Relaxed crystal structures

GeSiON2 (Cm), relaxed in r2SCAN:
{"group": "Cm", "cell": {"a": 5.622, "b": 9.078, "c": 4.987, "beta": 90.49}, "sites": [["Ge", "4b", 0, 0.1781, 0], ["Si", "4b", 0.195, 0.3266, 0.4952], ["O", "2a", 0.112, 0, 0.9485], ["O", "2a", 0.6585, 0, 0.4212], ["N", "4b", 0.2124, 0.2989, 0.8346], ["N", "4b", 0.4633, 0.2734, 0.354]]}

Li2GeWO6 (R3), relaxed in r2SCAN:
{"group": "R3", "cell": {"a": 4.988, "c": 13.136}, "sites": [["Li", "3a", 0, 0, 0.287], ["Li", "3a", 0, 0, 0.7816], ["Ge", "3a", 0, 0, 0.0021], ["W", "3a", 0, 0, 0.5006], ["O", "9b", 0.0515, 0.3381, 0.0753], ["O", "9b", -0.3427, -0.0568, 0.5766]]}

Li2GeWO6 (R3), relaxed in HSE06:
{"group": "R3", "cell": {"a": 4.985, "c": 13.112}, "sites": [["Li", "3a", 0, 0, 0.287], ["Li", "3a", 0, 0, 0.7795], ["Ge", "3a", 0, 0, 0.0022], ["W", "3a", 0, 0, 0.5007], ["O", "9b", 0.054, 0.3389, 0.075], ["O", "9b", -0.3417, -0.0589, 0.5762]]}

Li2GeMoO6 (R3), relaxed in r2SCAN:
{"group": "R3", "cell": {"a": 4.982, "c": 13.142}, "sites": [["Li", "3a", 0, 0, 0.287], ["Li", "3a", 0, 0, 0.7762], ["Ge", "3a", 0, 0, -0.0001], ["Mo", "3a", 0, 0, 0.4981], ["O", "9b", 0.0502, 0.3395, 0.0697], ["O", "9b", -0.342, -0.0567, 0.5714]]}

Ag2GeWO6 (R-3), relaxed in r2SCAN:
{"group": "R-3", "cell": {"a": 5.353, "c": 13.199}, "sites": [["Ag", "6c", 0, 0, 0.2507], ["Ge", "3a", 0, 0, 0], ["W", "3b", 0, 0, 0.5], ["O", "18f", 0.0025, 0.4581, 0.7494]]}

Li2GeMoO6 (R3), relaxed in r2SCAN:
{"group": "R3", "cell": {"a": 5.013, "c": 14.082}, "sites": [["Li", "3a", 0, 0, 0.365], ["Li", "3a", 0, 0, 0.648], ["Ge", "3a", 0, 0, 0.1418], ["Mo", "3a", 0, 0, 0.8507], ["O", "9b", 0.3158, 0.0283, 0.2376], ["O", "9b", -0.3189, -0.0357, 0.7532]]}

Ag2GeMoO6 (R3), relaxed in r2SCAN:
{"group": "R3", "cell": {"a": 5.142, "c": 16.416}, "sites": [["Ag", "3a", 0, 0, 0.362], ["Ag", "3a", 0, 0, 0.6447], ["Ge", "3a", 0, 0, 0.1538], ["Mo", "3a", 0, 0, 0.8468], ["O", "9b", 0.3191, 0.0471, 0.2311], ["O", "9b", -0.3248, -0.0592, 0.7673]]}

Ag2GeWO6 (R3), relaxed in r2SCAN:
{"group": "R3", "cell": {"a": 5.14, "c": 16.627}, "sites": [["Ag", "3a", 0, 0, 0.362], ["Ag", "3a", 0, 0, 0.6457], ["Ge", "3a", 0, 0, 0.1582], ["W", "3a", 0, 0, 0.8449], ["O", "9b", 0.321, 0.0487, 0.2322], ["O", "9b", -0.3269, -0.059, 0.7699]]}

Li2GeWO6 (P312), relaxed in r2SCAN:
{"group": "P312", "cell": {"a": 4.809, "c": 4.393}, "sites": [["Li", "1a", 0, 0, 0], ["Li", "1b", 0, 0, 0.5], ["Ge", "1c", "1/3", "2/3", 0], ["W", "1f", "2/3", "1/3", 0.5], ["O", "6l", 0.0006, 0.3479, 0.7521]]}

Li2GeWO6 (C2), relaxed in r2SCAN:
{"group": "C2", "cell": {"a": 5.788, "b": 8.207, "c": 5.104, "beta": 119.4}, "sites": [["Ge", "2a", 0, 0.995, 0], ["W", "2b", 0, 0.183, 0.5], ["Li", "2a", 0, 0.3682, 0], ["Li", "2b", 0, 0.542, 0.5], ["O", "4c", 0.8035, 0.0181, 0.2051], ["O", "4c", 0.1948, 0.1637, 0.2846], ["O", "4c", 0.2635, 0.8489, 0.2572]]}

Th2GeWN6 (R3), relaxed in r2SCAN:
{"group": "R3", "cell": {"a": 5.599, "c": 13.54}, "sites": [["Th", "3a", 0, 0, 0.263], ["Th", "3a", 0, 0, 0.7595], ["Ge", "3a", 0, 0, 0.0064], ["W", "3a", 0, 0, 0.5079], ["N", "9b", 0.0962, 0.3397, 0.0751], ["N", "9b", -0.0989, -0.3303, -0.0889]]}

Th2GeN6Te (R-3), relaxed in r2SCAN:
{"group": "R-3", "cell": {"a": 5.644, "c": 13.482}, "sites": [["Th", "6c", 0, 0, 0.2491], ["Ge", "3a", 0, 0, 0], ["N", "18f", 0.0027, 0.4261, 0.7493], ["Te", "3b", 0, 0, 0.5]]}

Hf2GeWN6 (R3), relaxed in r2SCAN:
{"group": "R3", "cell": {"a": 5.321, "c": 15.072}, "sites": [["Hf", "3a", 0, 0, 0.285], ["Hf", "3a", 0, 0, 0.7917], ["Ge", "3a", 0, 0, 0.0476], ["W", "3a", 0, 0, 0.4951], ["N", "9b", 0.0346, 0.3562, 0.0531], ["N", "9b", -0.3261, -0.0083, 0.543]]}

Hf2GeWN6 (R3), relaxed in r2SCAN:
{"group": "R3", "cell": {"a": 5.293, "c": 14.249}, "sites": [["Hf", "3a", 0, 0, 0.352], ["Hf", "3a", 0, 0, 0.637], ["Ge", "3a", 0, 0, 0.1265], ["W", "3a", 0, 0, 0.8532], ["N", "9b", 0.3216, 0.0297, 0.2405], ["N", "9b", -0.3114, -0.0187, 0.7453]]}

Zr2GeWN6 (R3), relaxed in r2SCAN:
{"group": "R3", "cell": {"a": 5.354, "c": 15.16}, "sites": [["Zr", "3a", 0, 0, 0.285], ["Zr", "3a", 0, 0, 0.792], ["Ge", "3a", 0, 0, 0.0492], ["W", "3a", 0, 0, 0.4955], ["N", "9b", 0.0383, 0.3555, 0.0547], ["N", "9b", -0.3241, -0.0097, 0.5438]]}
